Relaxed structures from a DFT study of an O vacancy in amorphous In-Ga-Zn oxide (In:Ga:Zn = 3:1:1)

They can include metastable forms and reference structures, such as a clean host or a free molecule. Learned potentials proposed many of the starting structures, and made any amorphous part.

A periodic cell (Ga14In42O97Zn14, charge +2), relaxed in r2SCAN:
167
Lattice="12.9117 0 0 0 12.9117 0 0 0 12.9117" pbc="T T T"
O 2.434 5.444 0.045
O 0.678 3.392 0.068
O 10.659 3.078 0.167
O 12.225 5.899 0.303
O 10.13 7.854 0.276
O 2.139 8.264 0.507
In 12.151 1.726 0.637
Zn 8.807 9.316 0.602
In 6.086 11.18 0.654
O 8.051 12.299 0.714
O 10.959 12.718 0.669
O 4.914 8.794 0.82
O 8.896 5.59 0.926
In 3.687 6.904 1.116
O 0.87 0.517 1.217
O 3.966 11.498 1.195
In 7.251 1.284 1.255
O 12.081 9.533 1.289
In 4.002 0.75 1.475
In 0.882 5.209 1.481
Ga 7.031 5.893 1.503
In 12.813 11.551 1.481
In 9.232 3.622 1.649
O 5.187 5.531 1.68
In 10.854 6.428 1.743
O 3.18 2.788 1.775
Zn 0.868 8.591 1.93
O 9.268 10.192 2.305
In 9.613 12.38 2.351
O 9.04 1.593 2.478
O 5.781 0.909 2.591
O 7.381 4.247 2.565
O 7.154 7.462 2.596
O 10.726 4.574 2.692
O 0.119 6.959 2.708
O 6.392 10.761 2.797
O 2.776 5.939 2.869
In 5.57 8.836 2.876
O 1.135 10.403 2.872
In 4.064 4.261 3.011
Zn 10.961 9.577 3.031
Zn 3.003 11.117 2.969
O 12.255 1.785 3.114
In 1.545 2.01 3.118
O 11.447 11.677 3.194
O 2.917 0.206 3.254
O 0.819 4.099 3.303
O 3.622 9.278 3.324
O 10.133 7.501 3.381
Zn 8.039 10.355 3.832
Zn 6.27 12.54 3.928
In 11.781 3.667 4.161
O 8.297 12.275 4.243
Ga 6.937 4.136 4.318
In 8.287 7.421 4.346
Zn 9.112 2.018 4.371
In 1.275 6.102 4.352
O 3.247 2.822 4.511
In 12.173 0.121 4.587
O 11.771 9.037 4.746
O 5.214 4.655 4.754
O 7.244 2.406 4.883
Ga 11.258 7.306 4.871
In 0.676 9.964 4.91
O 1.138 0.953 5.107
O 12.134 5.747 5.119
O 5.63 8.293 5.053
O 7.618 5.654 5.237
In 3.361 0.768 5.306
O 9.901 3.576 5.324
O 10.419 0.921 5.426
O 1.692 7.937 5.409
In 3.628 8.854 5.361
O 8.188 9.233 5.411
O 5.067 12.521 5.392
O 2.522 10.68 5.572
Zn 5.657 6.411 5.72
O 12.68 11.546 5.998
O 12.41 3.046 6.181
O 9.868 7.238 6.156
In 9.158 12.396 6.194
In 3.494 4 6.286
O 1.638 5.083 6.283
O 3.92 6.184 6.619
Ga 0.803 1.903 6.664
Ga 6.996 2.117 6.668
In 9.087 5.068 6.66
Zn 6.56 9.068 6.831
O 10.044 10.762 6.941
Zn 10.551 2.421 6.95
Ga 9.567 8.946 6.96
O 2.585 2.112 7.08
In 12.609 5.021 7.054
O 7.578 0.364 7.212
O 5.302 1.718 7.257
In 2.143 7.085 7.426
Ga 2.49 10.673 7.435
O 7.885 3.449 7.507
In 5.445 12.425 7.457
O 6.122 7.165 7.564
O 3.346 9.001 7.576
O 3.286 12.303 7.7
In 11.947 10.935 7.849
O 10.82 4.365 7.852
O 0.111 6.892 7.856
O 5.842 10.463 7.939
O 4.545 4.148 8.126
O 8.222 9.038 8.217
O 10.052 1.088 8.302
O 0.287 1.182 8.303
Ga 4.797 5.987 8.416
O 0.973 10.288 8.394
O 8.738 5.761 8.611
O 10.988 8.954 8.551
In 2.251 0.789 8.869
Ga 5.041 2.566 8.903
O 3.297 6.803 9.25
In 7.399 7.33 9.213
In 8.095 0.671 9.328
Zn 7.394 4.248 9.268
Ga 10.137 4.748 9.537
Zn 4.017 8.694 9.46
O 5.992 12.74 9.584
In 12.171 7.424 9.657
In 11.613 1.014 9.79
O 6.693 2.442 9.849
O 6.109 5.656 9.793
O 11.84 11.725 9.785
O 3.76 1.759 9.897
In 9.564 9.712 9.929
In 6.405 10.681 10.015
O 8.412 11.506 10.196
O 5.837 8.667 10.286
O 11.169 3.267 10.406
O 0.682 6.008 10.534
In 0.83 10.604 10.497
O 2.193 12.382 10.51
O 10.868 6.062 10.63
O 8.653 7.995 10.714
O 8.77 4.347 10.845
O 2.589 9.214 10.781
O 9.457 1.077 10.977
In 4.4 0.14 11.115
O 12.551 8.88 11.122
In 2.271 7.047 11.326
O 12.778 1.021 11.56
Ga 9.522 2.824 11.646
In 12.384 4.609 11.611
Zn 5.369 5.474 11.607
O 4.932 11.065 11.638
Zn 6.238 2.586 11.793
O 4.725 3.727 11.885
In 9.039 6.386 11.916
O 4.32 7.069 11.92
O 10.12 10.218 11.97
In 9.533 12.196 12.063
Ga 1.395 0.162 12.186
Ga 5.949 8.22 12.185
O 2.976 1.129 12.501
In 2.837 3.326 12.635
O 6.871 6.587 12.564
Ga 11.442 9.021 12.561
O 7.171 9.643 12.619
O 1.188 11.185 12.603
O 5.67 0.836 12.721
In 3.173 10.025 12.716
O 7.929 2.741 12.852

A periodic cell (Ga14In42O97Zn14, charge +2), relaxed in HSE06:
167
Lattice="12.9117 0 0 0 12.9117 0 0 0 12.9117" pbc="T T T"
O 0.681 3.397 0.032
O 2.422 5.45 0.069
O 10.631 3.035 0.189
O 12.189 5.85 0.318
O 10.143 7.854 0.27
O 2.153 8.273 0.506
In 12.149 1.722 0.571
Zn 8.818 9.313 0.605
In 6.08 11.157 0.664
O 8.041 12.287 0.706
O 10.944 12.71 0.65
O 4.909 8.778 0.833
O 8.893 5.591 0.921
In 3.684 6.898 1.114
O 0.834 0.531 1.201
In 7.254 1.266 1.237
O 3.97 11.503 1.179
O 12.087 9.558 1.267
In 4.009 0.763 1.464
In 0.866 5.214 1.473
Ga 7.02 5.898 1.511
In 12.806 11.568 1.473
In 9.218 3.617 1.651
O 5.178 5.528 1.677
In 10.83 6.407 1.742
O 3.178 2.797 1.782
Zn 0.864 8.603 1.917
O 9.282 10.206 2.301
In 9.617 12.386 2.337
O 9.024 1.582 2.481
O 5.787 0.886 2.566
O 7.393 4.271 2.578
O 7.131 7.45 2.631
O 10.7 4.563 2.705
O 0.133 6.955 2.685
O 6.384 10.742 2.797
O 2.794 5.963 2.891
In 5.556 8.829 2.89
O 1.121 10.422 2.872
Zn 2.992 11.132 2.943
In 4.052 4.282 3.014
Zn 10.979 9.598 3.011
In 1.532 2.024 3.112
O 2.907 0.236 3.226
O 12.272 1.794 3.164
O 11.45 11.713 3.183
O 0.814 4.111 3.279
O 3.628 9.313 3.337
O 10.128 7.485 3.374
Zn 8.042 10.342 3.815
Zn 6.256 12.527 3.92
In 11.788 3.676 4.159
O 8.291 12.256 4.237
Ga 6.938 4.146 4.325
In 1.277 6.114 4.339
In 8.298 7.397 4.349
Zn 9.121 2.018 4.377
O 3.237 2.852 4.509
In 12.17 0.134 4.599
O 5.217 4.66 4.742
O 11.799 9.029 4.7
O 7.258 2.425 4.897
Ga 11.258 7.313 4.855
In 0.67 9.988 4.907
O 1.149 0.944 5.113
O 12.145 5.76 5.106
O 5.585 8.292 5.064
In 3.368 0.815 5.26
O 9.924 3.572 5.335
O 7.632 5.651 5.254
O 10.407 0.898 5.443
O 1.696 7.932 5.412
In 3.602 8.871 5.356
O 8.175 9.206 5.396
O 5.049 12.561 5.394
O 2.498 10.673 5.601
Zn 5.638 6.412 5.724
O 12.646 11.538 5.996
O 9.887 7.248 6.15
O 12.432 3.052 6.185
In 9.147 12.362 6.166
In 3.483 4.006 6.293
O 1.633 5.085 6.264
O 3.913 6.152 6.638
Ga 0.828 1.91 6.66
Ga 7.023 2.108 6.677
In 9.092 5.049 6.671
Zn 6.54 9.05 6.833
O 10.037 10.746 6.931
Zn 10.567 2.42 6.955
In 12.609 5.034 7.033
Ga 9.547 8.939 6.953
O 2.617 2.088 7.055
O 7.615 0.359 7.217
O 5.341 1.705 7.274
In 2.153 7.078 7.42
O 7.906 3.439 7.516
Ga 2.489 10.652 7.458
In 5.439 12.434 7.455
O 6.104 7.156 7.576
O 3.347 8.986 7.577
O 3.31 12.252 7.771
O 10.838 4.389 7.857
O 0.139 6.87 7.885
O 5.873 10.486 7.923
In 11.938 10.914 7.852
O 4.539 4.127 8.127
O 8.219 9.006 8.217
O 10.074 1.128 8.348
O 0.332 1.222 8.315
Ga 4.786 5.965 8.424
O 0.965 10.277 8.4
O 8.738 5.75 8.61
O 10.977 8.963 8.573
In 2.273 0.773 8.863
Ga 5.053 2.554 8.906
In 7.388 7.307 9.208
In 8.106 0.663 9.33
Zn 7.408 4.24 9.277
O 3.293 6.793 9.25
Ga 10.151 4.755 9.542
Zn 4.016 8.671 9.471
O 6.007 12.742 9.581
In 12.181 7.438 9.659
In 11.645 1.016 9.772
O 6.105 5.645 9.791
O 11.887 11.75 9.755
O 3.775 1.734 9.888
O 6.696 2.444 9.856
In 9.525 9.676 9.929
In 6.392 10.691 9.997
O 8.406 11.483 10.188
O 5.84 8.682 10.296
O 11.18 3.286 10.431
In 0.834 10.617 10.494
O 2.196 12.387 10.516
O 0.685 6.048 10.57
O 10.874 6.082 10.617
O 8.627 7.967 10.714
O 2.591 9.22 10.793
O 8.788 4.352 10.852
O 9.423 1.07 10.994
In 4.41 0.142 11.121
O 12.55 8.898 11.115
In 2.277 7.065 11.34
O 12.783 1.012 11.54
In 12.401 4.629 11.594
Zn 5.362 5.479 11.607
O 4.946 11.077 11.641
Ga 9.515 2.818 11.652
Zn 6.223 2.597 11.797
O 4.7 3.735 11.883
In 9.042 6.381 11.919
O 4.312 7.074 11.923
O 10.111 10.216 11.947
In 9.516 12.186 12.058
Ga 1.403 0.163 12.179
Ga 5.951 8.218 12.194
O 2.973 1.134 12.507
Ga 11.438 9.034 12.549
O 6.865 6.585 12.575
O 1.193 11.194 12.601
O 5.658 0.857 12.716
In 2.833 3.334 12.653
O 7.165 9.628 12.653
In 3.175 10.029 12.712
O 7.917 2.745 12.866

A periodic cell (Ga14In42O97Zn14, charge +2), relaxed in r2SCAN:
167
Lattice="12.9117 0 0 0 12.9117 0 0 0 12.9117" pbc="T T T"
O 0.688 3.398 0.042
O 2.439 5.441 0.032
O 10.678 3.06 0.166
O 12.22 5.901 0.294
O 10.119 7.853 0.287
O 2.138 8.267 0.47
In 12.203 1.728 0.569
Zn 8.803 9.325 0.611
In 6.095 11.199 0.642
O 8.055 12.308 0.726
O 10.959 12.737 0.662
O 4.907 8.798 0.812
O 8.901 5.582 0.919
O 0.855 0.472 1.146
In 3.687 6.909 1.099
O 3.958 11.506 1.129
In 7.245 1.289 1.278
O 12.066 9.543 1.278
In 3.976 0.756 1.493
In 0.881 5.219 1.467
Ga 7.035 5.889 1.506
In 12.791 11.553 1.464
In 9.239 3.612 1.637
O 5.186 5.552 1.699
O 3.187 2.783 1.807
In 10.849 6.42 1.75
Zn 0.842 8.573 1.87
O 9.27 10.207 2.31
In 9.628 12.391 2.358
O 9.046 1.596 2.487
O 5.762 0.88 2.593
O 7.384 4.234 2.551
O 7.17 7.466 2.591
O 10.734 4.552 2.682
O 0.089 6.978 2.696
O 2.755 5.992 2.846
O 1.123 10.369 2.847
O 6.387 10.758 2.775
Zn 2.982 11.014 2.774
In 5.582 8.827 2.863
Zn 10.954 9.578 3.031
In 4.046 4.314 3.056
O 2.847 0.113 3.228
O 12.4 1.774 3.227
O 11.464 11.693 3.2
In 1.647 2.106 3.315
O 0.793 4.165 3.302
O 3.636 9.271 3.343
O 10.114 7.496 3.381
Zn 8.03 10.371 3.828
Zn 6.269 12.536 3.934
In 11.785 3.673 4.17
O 8.295 12.291 4.237
Ga 6.947 4.141 4.309
In 1.257 6.13 4.337
Zn 9.114 2.019 4.38
In 8.273 7.443 4.364
O 3.169 2.992 4.527
In 12.217 0.124 4.613
O 11.749 9.037 4.745
O 5.25 4.681 4.764
O 7.244 2.408 4.881
Ga 11.228 7.309 4.878
In 0.677 9.917 4.875
O 5.649 8.29 5.045
O 12.111 5.755 5.121
O 7.65 5.654 5.227
O 1.234 0.922 5.259
O 9.906 3.572 5.325
In 3.122 12.859 5.313
O 10.44 0.914 5.419
O 1.699 7.997 5.397
In 3.661 8.855 5.375
O 8.181 9.265 5.42
O 5.106 12.328 5.411
O 2.526 10.739 5.588
Zn 5.668 6.404 5.723
O 12.735 11.511 5.971
O 12.415 3.04 6.186
O 9.849 7.262 6.167
In 9.149 12.418 6.191
In 3.452 3.983 6.34
O 1.628 5.172 6.265
O 3.925 6.21 6.626
Ga 6.962 2.14 6.665
In 9.092 5.068 6.66
Ga 0.806 1.933 6.756
Zn 6.568 9.101 6.838
Zn 10.552 2.422 6.943
O 10.062 10.789 6.915
In 12.617 5.027 7.05
Ga 9.574 8.974 6.972
O 7.563 0.378 7.205
O 5.281 1.707 7.274
In 2.138 7.079 7.421
O 2.374 2.48 7.466
O 7.888 3.448 7.508
Ga 2.471 10.674 7.489
In 5.461 12.453 7.478
O 6.143 7.191 7.558
O 3.336 9.023 7.56
O 3.204 12.386 7.592
O 10.827 4.372 7.85
O 0.102 6.916 7.843
In 11.951 10.981 7.831
O 5.779 10.466 7.962
O 4.653 4.169 8.096
O 8.217 9.091 8.223
O 0.226 0.978 8.259
O 10.036 1.082 8.285
Ga 4.823 6.007 8.406
O 0.953 10.289 8.405
O 10.985 8.971 8.529
O 8.744 5.764 8.611
In 2.224 0.871 8.92
Ga 5.046 2.579 8.91
O 3.311 6.812 9.238
In 7.426 7.351 9.207
In 8.095 0.691 9.323
Zn 7.393 4.26 9.264
Zn 4.045 8.693 9.446
Ga 10.14 4.747 9.535
In 12.157 7.43 9.641
O 6.002 12.741 9.588
In 11.59 0.984 9.776
O 6.128 5.684 9.799
O 11.775 11.675 9.8
O 3.799 1.76 9.931
O 6.706 2.448 9.856
In 9.601 9.749 9.932
In 6.428 10.678 10.012
O 8.418 11.524 10.199
O 5.855 8.666 10.286
O 11.176 3.268 10.399
O 0.684 6.018 10.511
In 0.799 10.596 10.5
O 2.219 12.371 10.483
O 10.872 6.063 10.625
O 8.692 8.01 10.702
O 2.585 9.206 10.733
O 8.776 4.349 10.848
O 9.477 1.081 10.966
In 4.418 0.137 11.127
O 12.522 8.877 11.115
In 2.284 7.035 11.299
O 12.815 1.013 11.497
Ga 9.537 2.826 11.643
In 12.395 4.623 11.592
Zn 5.383 5.476 11.604
O 4.942 11.054 11.616
Zn 6.25 2.578 11.798
O 4.746 3.73 11.912
In 9.042 6.394 11.912
O 4.327 7.074 11.908
O 10.108 10.23 11.99
In 9.523 12.21 12.072
Ga 1.412 0.136 12.172
Ga 5.957 8.223 12.185
O 2.984 1.124 12.503
O 6.879 6.594 12.567
Ga 11.421 9.016 12.558
O 7.172 9.65 12.617
In 3.186 10.009 12.646
O 1.198 11.152 12.572
O 5.682 0.818 12.732
In 2.855 3.322 12.66
O 7.945 2.721 12.854

A periodic cell (Ga14In42O97Zn14, charge +2), relaxed in r2SCAN:
167
Lattice="12.9117 0 0 0 12.9117 0 0 0 12.9117" pbc="T T T"
O 2.425 5.456 0.049
O 0.658 3.435 0.143
O 10.646 3.113 0.175
O 10.101 7.854 0.209
O 12.31 6.009 0.335
O 2.153 8.273 0.505
Zn 8.81 9.356 0.529
In 6.091 11.216 0.587
In 12.143 1.763 0.702
O 8.091 12.281 0.676
O 10.977 12.709 0.665
O 4.928 8.74 0.827
O 8.904 5.585 0.905
In 3.735 6.886 1.07
O 3.967 11.504 1.099
O 0.877 0.526 1.228
In 7.278 1.255 1.233
O 12.088 9.526 1.291
In 4.02 0.773 1.43
Ga 7.056 5.894 1.545
In 12.795 11.573 1.504
In 0.907 5.255 1.567
O 5.223 5.455 1.621
In 9.258 3.639 1.698
In 10.818 6.444 1.673
O 3.199 2.794 1.767
Zn 0.888 8.628 1.942
O 9.333 10.182 2.229
In 9.634 12.384 2.335
O 9.042 1.602 2.465
O 5.796 0.855 2.555
O 10.829 4.61 2.645
O 7.461 4.331 2.665
O 7.16 7.444 2.661
O 6.382 10.73 2.717
O 2.862 5.978 2.808
O 0.224 7.028 2.826
Zn 2.987 11.128 2.806
In 5.569 8.811 2.889
O 1.13 10.435 2.896
O 12.223 1.877 3.024
In 4.085 4.251 3.039
In 1.559 2.049 3.105
Zn 10.985 9.578 3.051
O 2.908 0.168 3.168
O 11.462 11.743 3.24
O 0.933 4.141 3.373
O 10.25 7.471 3.376
O 3.653 9.385 3.352
Zn 8.047 10.29 3.683
Zn 6.237 12.476 3.899
In 11.854 3.75 4.173
O 8.265 12.207 4.151
In 8.405 7.346 4.35
Zn 9.092 2.088 4.352
Ga 6.958 4.224 4.411
In 1.551 6.338 4.392
O 3.317 2.763 4.473
In 12.125 0.301 4.607
O 5.209 4.714 4.801
Ga 11.47 7.283 4.819
O 11.793 9.078 4.769
O 7.231 2.46 4.889
O 1.097 1.097 5.035
In 0.642 10.152 4.954
In 3.257 0.524 5.216
O 9.889 3.668 5.23
O 12.474 5.788 5.208
O 5.547 8.323 5.153
O 7.625 5.711 5.342
O 8.248 9.218 5.28
O 10.282 0.907 5.408
O 1.693 8.249 5.448
In 3.648 9.196 5.398
O 5.054 12.382 5.385
O 2.489 10.979 5.737
Zn 5.306 6.423 5.76
O 3.076 5.974 5.986
O 12.585 11.682 6.023
O 12.248 2.9 6.096
O 10.024 7.189 6.09
In 9.12 12.255 6.069
In 3.441 3.781 6.297
Zn 6.702 9.193 6.641
Ga 0.92 2.115 6.702
Ga 7.096 2.086 6.667
In 9.142 5.062 6.662
Zn 10.511 2.378 6.929
O 2.771 1.607 6.966
Ga 9.698 8.845 6.951
O 10.007 10.705 6.996
In 12.696 4.902 7.146
O 7.642 0.313 7.167
O 1.528 3.877 7.176
O 5.409 1.713 7.262
In 2.145 7.263 7.429
O 8.049 3.351 7.54
In 5.478 12.436 7.452
O 5.709 6.886 7.602
O 3.376 9.031 7.605
Ga 2.484 10.691 7.602
O 0.174 6.847 7.836
O 10.841 4.402 7.867
O 6.01 10.478 7.854
In 11.903 11.05 7.878
O 8.189 8.809 8.012
O 4.508 4.103 8.091
O 3.504 12.045 8.21
O 0.342 1.249 8.304
O 10.106 1.103 8.358
O 0.902 10.261 8.407
O 8.691 5.736 8.602
O 10.971 8.906 8.561
Ga 4.728 5.794 8.748
In 2.263 0.715 8.857
Ga 5.069 2.512 8.893
In 7.271 7.26 9.084
O 3.23 6.764 9.222
In 8.16 0.635 9.292
Zn 7.45 4.187 9.27
Ga 10.152 4.748 9.549
Zn 4.011 8.649 9.498
In 12.192 7.4 9.637
O 6.073 12.743 9.585
In 11.688 1.112 9.794
O 11.86 11.784 9.821
O 3.768 1.734 9.875
O 6.697 2.439 9.855
O 6.137 5.555 9.934
In 9.511 9.62 9.911
In 6.409 10.673 9.962
O 8.449 11.437 10.136
O 5.832 8.644 10.226
O 11.185 3.296 10.434
In 0.775 10.627 10.524
O 0.658 6.003 10.556
O 10.847 6.09 10.637
O 8.517 7.951 10.629
O 2.124 12.388 10.566
O 2.554 9.189 10.758
O 8.781 4.347 10.852
O 9.417 1.081 11.005
In 4.38 0.101 11.067
O 12.56 8.861 11.116
In 2.206 7.061 11.387
O 12.763 1.071 11.61
O 4.912 11.023 11.565
Ga 9.494 2.821 11.676
In 12.366 4.635 11.678
Zn 6.22 2.538 11.781
Zn 5.409 5.422 11.79
O 4.705 3.686 11.9
In 8.982 6.388 11.87
O 4.322 7.056 11.858
O 10.132 10.189 11.929
In 9.596 12.182 12.02
Ga 1.372 0.181 12.22
Ga 5.952 8.219 12.151
O 2.977 1.144 12.483
In 2.803 3.333 12.646
O 6.872 6.609 12.605
Ga 11.458 9.006 12.559
O 7.155 9.656 12.561
O 1.163 11.175 12.634
O 5.683 0.753 12.693
In 3.156 10.028 12.665
O 7.896 2.767 12.875

A periodic cell (Ga14In42O97Zn14, charge +2), relaxed in HSE06:
167
Lattice="12.9117 0 0 0 12.9117 0 0 0 12.9117" pbc="T T T"
O 0.667 3.431 0.109
O 2.419 5.464 0.077
O 10.624 3.06 0.196
O 10.113 7.855 0.215
O 12.264 5.944 0.351
O 2.17 8.284 0.495
Zn 8.815 9.351 0.545
In 6.084 11.195 0.602
In 12.148 1.754 0.674
O 8.075 12.273 0.681
O 10.961 12.702 0.656
O 4.929 8.722 0.842
O 8.902 5.582 0.897
In 3.732 6.888 1.079
O 3.972 11.501 1.103
O 0.859 0.521 1.203
In 7.275 1.243 1.221
O 12.097 9.547 1.27
In 4.018 0.774 1.427
Ga 7.049 5.9 1.549
In 12.797 11.582 1.492
In 0.896 5.259 1.555
O 5.218 5.461 1.619
In 9.24 3.627 1.689
In 10.794 6.419 1.68
O 3.199 2.801 1.787
Zn 0.895 8.641 1.926
O 9.342 10.196 2.238
In 9.641 12.391 2.335
O 5.796 0.843 2.534
O 9.025 1.59 2.469
O 7.463 4.336 2.657
O 10.78 4.596 2.673
O 7.148 7.437 2.683
O 6.382 10.717 2.725
O 2.885 5.995 2.833
O 0.253 7.018 2.781
Zn 2.99 11.144 2.827
In 5.566 8.811 2.896
O 1.13 10.449 2.885
O 12.248 1.877 3.029
In 4.086 4.275 3.041
Zn 11.003 9.586 3.027
In 1.55 2.07 3.108
O 2.909 0.204 3.168
O 11.474 11.772 3.223
O 0.916 4.154 3.352
O 10.245 7.45 3.38
O 3.662 9.39 3.353
Zn 8.053 10.292 3.689
Zn 6.243 12.479 3.894
In 11.848 3.74 4.164
O 8.274 12.202 4.163
Zn 9.099 2.072 4.359
Ga 6.969 4.225 4.403
In 1.535 6.34 4.372
In 8.408 7.34 4.354
O 3.312 2.811 4.492
In 12.15 0.295 4.609
O 11.82 9.068 4.721
O 5.229 4.727 4.778
Ga 11.45 7.292 4.832
O 7.243 2.468 4.9
In 0.648 10.143 4.937
O 1.109 1.115 5.041
In 3.308 0.646 5.189
O 12.47 5.805 5.199
O 5.517 8.313 5.157
O 9.899 3.643 5.258
O 7.666 5.695 5.331
O 8.22 9.198 5.276
O 10.306 0.884 5.409
O 1.674 8.214 5.444
In 3.613 9.138 5.381
O 5.051 12.453 5.382
O 2.483 10.905 5.72
Zn 5.307 6.416 5.763
O 3.065 5.972 5.987
O 12.591 11.661 6.011
O 12.262 2.918 6.087
O 10.025 7.211 6.102
In 9.13 12.254 6.069
In 3.41 3.817 6.32
Zn 6.682 9.179 6.645
Ga 0.927 2.135 6.707
Ga 7.103 2.079 6.672
In 9.132 5.032 6.677
Zn 10.53 2.37 6.924
O 2.781 1.648 6.965
Ga 9.679 8.844 6.975
O 10.022 10.695 6.965
In 12.679 4.918 7.127
O 7.67 0.315 7.174
O 1.508 3.903 7.189
O 5.427 1.696 7.274
In 2.141 7.242 7.436
In 5.465 12.436 7.446
O 8.031 3.353 7.548
O 5.729 6.869 7.607
O 3.363 9.002 7.602
Ga 2.483 10.666 7.577
O 6.006 10.492 7.845
O 10.845 4.414 7.874
O 0.182 6.834 7.867
In 11.913 11.022 7.862
O 8.173 8.808 8.028
O 4.512 4.096 8.088
O 3.482 12.043 8.159
O 0.372 1.27 8.308
O 10.116 1.132 8.388
O 0.907 10.252 8.403
O 8.693 5.727 8.605
O 10.947 8.914 8.582
Ga 4.737 5.785 8.746
In 2.282 0.708 8.839
Ga 5.072 2.503 8.89
In 7.276 7.247 9.091
O 3.239 6.747 9.213
In 8.161 0.624 9.295
Zn 7.456 4.182 9.287
Zn 4.008 8.629 9.501
Ga 10.162 4.75 9.557
In 12.193 7.413 9.648
O 6.072 12.739 9.576
In 11.718 1.102 9.776
O 11.9 11.795 9.776
O 3.779 1.711 9.865
O 6.687 2.439 9.86
O 6.137 5.557 9.938
In 9.488 9.608 9.928
In 6.391 10.679 9.946
O 8.432 11.419 10.136
O 5.834 8.655 10.237
O 11.197 3.307 10.454
In 0.787 10.637 10.508
O 0.662 6.047 10.596
O 10.853 6.1 10.626
O 8.515 7.933 10.632
O 2.137 12.394 10.554
O 2.559 9.191 10.767
O 8.798 4.343 10.86
O 9.377 1.068 11.015
In 4.386 0.108 11.078
O 12.544 8.888 11.104
In 2.217 7.079 11.409
O 12.759 1.056 11.595
O 4.921 11.037 11.574
Ga 9.495 2.809 11.679
In 12.388 4.641 11.659
Zn 6.206 2.546 11.786
Zn 5.402 5.429 11.793
O 4.686 3.695 11.908
In 8.992 6.386 11.875
O 4.315 7.059 11.867
O 10.118 10.198 11.924
In 9.568 12.183 12.033
Ga 1.378 0.182 12.204
Ga 5.953 8.216 12.162
O 2.975 1.147 12.492
O 6.874 6.609 12.612
Ga 11.449 9.024 12.55
O 7.148 9.643 12.598
O 1.172 11.181 12.614
O 5.672 0.772 12.691
In 2.806 3.338 12.67
In 3.154 10.042 12.661
O 7.888 2.761 12.882
